Relaxed structures: In0.75Ga0.25As/In0.125Al0.875As0.5Sb0.5 on In0.75Al0.25As(001)

Each layer is strained to the substrate's lattice, and an alloy is one quasirandom cell.

Bulk In0.125Al0.875As0.5Sb0.5, strained in its (001) plane (14 Al, 8 As, 2 In and 8 Sb atoms), relaxed in r2SCAN+rVV10:
32
Lattice="8.4584 0 0 0 8.4584 0 0 0 11.8668" pbc="T T T"
Al 4.326 4.325 0.776
Al 8.323 4.21 0.893
Al 4.228 8.365 0.888
In 0.008 0.02 0.983
Sb 2.135 4.239 2.296
As 6.286 4.263 2.305
As 2.25 8.425 2.379
As 6.216 8.431 2.369
Al 6.22 2.121 3.639
Al 2.254 2.007 3.731
Al 6.314 6.347 3.73
Al 2.136 6.433 3.823
As 4.259 2.092 5.144
Sb 8.447 2.09 5.115
As 4.257 6.368 5.149
As 8.425 6.394 5.113
Al 4.224 4.228 6.43
Al 4.316 0.003 6.538
Al 0.022 4.356 6.524
Al 8.36 8.359 6.635
As 6.306 0.039 7.997
Sb 6.314 4.177 8.004
Sb 2.167 4.278 8.084
Sb 2.144 8.42 8.103
Al 6.314 1.992 9.491
Al 2.132 2.128 9.62
In 6.228 6.433 9.62
Al 2.265 6.341 9.748
Sb 8.406 2.165 11.096
Sb 4.268 2.078 11.182
Sb 0.054 6.287 11.183
As 4.189 6.38 11.281

A superlattice of the two layers (21 Al, 38 As, 5 Ga, 22 In and 10 Sb atoms), relaxed in r2SCAN:
96
Lattice="8.4584 0 0 0 8.4584 0 0 0 35.7249" pbc="T T T"
Ga 4.232 4.25 0.631
In 4.25 8.438 0.615
In 0.004 4.309 0.691
In 8.433 8.372 0.727
As 2.244 4.259 2.117
As 6.22 4.25 2.107
As 2.154 8.424 2.195
As 6.299 8.431 2.229
In 2.18 2.129 3.681
In 6.277 2.141 3.693
In 6.26 6.31 3.748
In 2.205 6.324 3.77
As 0 2.126 5.138
As 8.445 6.33 5.194
As 4.227 2.117 5.354
As 4.253 6.338 5.443
In 8.432 0.023 6.711
Ga 4.244 4.197 6.75
In 8.433 4.204 6.714
Ga 4.245 0.03 6.752
As 2.21 0.004 8.138
As 2.203 4.223 8.117
As 6.236 0.101 8.229
As 6.246 4.132 8.209
In 2.16 2.129 9.678
Ga 6.277 2.132 9.678
In 2.173 6.327 9.673
In 6.286 6.333 9.681
As 8.353 2.117 11.046
As 0.004 6.348 11.146
As 4.316 2.2 11.209
As 4.226 6.256 11.305
In 4.232 0.023 12.718
In 8.447 0.033 12.658
Ga 4.251 4.206 12.679
In 8.438 4.202 12.657
As 2.217 4.196 14.1
As 6.241 4.217 14.136
As 2.094 0.027 14.242
As 6.358 0.011 14.232
In 6.302 2.135 15.749
In 2.14 6.296 15.707
In 6.324 6.323 15.711
In 2.156 2.161 15.776
As 8.451 6.236 17.244
As 8.441 2.226 17.269
As 4.242 6.358 17.316
As 4.246 2.106 17.395
Al 8.357 4.238 18.676
Al 4.318 4.265 18.654
Al 4.244 8.427 18.709
In 8.457 8.456 18.699
Sb 2.123 4.255 20.138
As 6.324 4.257 20.113
As 2.227 8.428 20.15
As 6.244 8.443 20.163
Al 2.236 2.001 21.533
Al 6.251 2.124 21.453
Al 6.324 6.351 21.529
Al 2.137 6.455 21.634
As 4.261 2.09 22.934
As 8.428 6.401 22.93
Sb 8.456 2.089 22.952
As 4.264 6.377 22.954
Al 4.225 4.229 24.237
Al 4.32 0.01 24.348
Al 0.026 4.364 24.347
Al 8.362 8.358 24.46
As 6.305 0.041 25.814
Sb 6.313 4.179 25.824
Sb 2.171 4.281 25.908
Sb 2.149 8.419 25.921
Al 6.316 1.988 27.312
Al 2.132 2.124 27.443
In 6.231 6.44 27.446
Al 2.265 6.346 27.576
Sb 8.405 2.145 28.927
Sb 4.27 2.07 29.003
Sb 0.055 6.304 29.024
As 4.191 6.388 29.107
Al 4.33 4.323 30.449
Al 8.315 4.203 30.569
Al 4.224 8.365 30.597
In 0.011 0.023 30.73
Sb 2.135 4.227 31.946
As 6.282 4.258 31.984
As 2.274 8.427 32.129
As 6.19 8.429 32.107
Al 2.283 2.048 33.449
Al 6.185 2.143 33.356
Al 6.303 6.316 33.449
Al 2.143 6.378 33.517
Sb 8.442 2.095 34.752
As 8.438 6.356 34.764
As 4.257 2.215 34.902
As 4.241 6.237 34.864
